Ti4ZnCd (Pmmn)

Ti4ZnCd was built from Ti2Au (I4/mmm; itself a constructed crystal) by making a 2 + 2 superlattice of Au and Cd (100) planes, then replacing Au by Zn.

Method
The DFT code relaxed the cell in PBEsol, with the DFT code's soft PAW datasets, plane waves to 420 eV, Gaussian smearing of 0.1 eV. A copy was also relaxed with the hybrid HSE06 and the machine-learned potential MACE-MPA-0.

Computing times, on virtual CPUs of a shared AMD EPYC server
Method | k-points | One run
PBEsol | 12×6×3 | 69 s on 1 CPU
r2SCAN | 12×6×3 | 61 s on 1 CPU
HSE06 | 11×6×3 | 83 s on 8 CPUs
HISS | 11×6×3 | 81 s on 8 CPUs
MACE-MPA-0 | n/a | under 1 s on 1 CPU
One run is the wall time to compute the 12-atom cell from scratch, at fixed geometry with those k-points, plus any analysis of its bands, orbitals and charges, which differs between methods.

PBEsol: This metal's shear constants change too much with the k-mesh or smearing to give. HSE06 tends to make a metal's bands too wide and its moments too large, so a GGA is often nearer to measurement. The density of states is a broadened average over interpolated bands, and can be 20% or more from the value at the Fermi level itself.

Structure
The crystal is orthorhombic (Pmmn). Its primitive cell in JSON:
{"lattice_angstrom": [[0.0, 2.7853, 0.0], [0.0, 0.0, 5.5537], [12.8791, 0.0, 0.0]], "species": ["Ti", "Ti", "Ti", "Ti", "Ti", "Ti", "Ti", "Ti", "Cd", "Cd", "Zn", "Zn"], "fractional": [[0.0, 0.9957, 0.3268], [0.0, 0.5042, 0.328], [0.5, 0.2543, 0.8268], [0.5, 0.7458, 0.828], [0.0, 0.9957, 0.6732], [0.0, 0.5042, 0.672], [0.5, 0.2543, 0.1732], [0.5, 0.7458, 0.172], [0.0, 0.0013, 0.0], [0.5, 0.2487, 0.5], [0.0, 0.4997, 0.0], [0.5, 0.7503, 0.5]]}

Stability
At 0 K, PBEsol finds no imaginary vibration at the zone centre.

Properties
Property | PBEsol | HSE06 | MACE-MPA-0
Formation energy (eV/atom) | −0.115 | −0.102 | −0.103
Volume per atom (Å³) | 16.60 | 17.28 | 17.25
Bulk modulus (GPa) | 107 | 102 | 102
Density of states within 0.4 eV of E_F (states/eV per atom) | 0.86 | 0.45 | n/a

It has no band gap in PBEsol, and the states at the Fermi level are mainly Ti d. It has none in HSE06 or HISS either.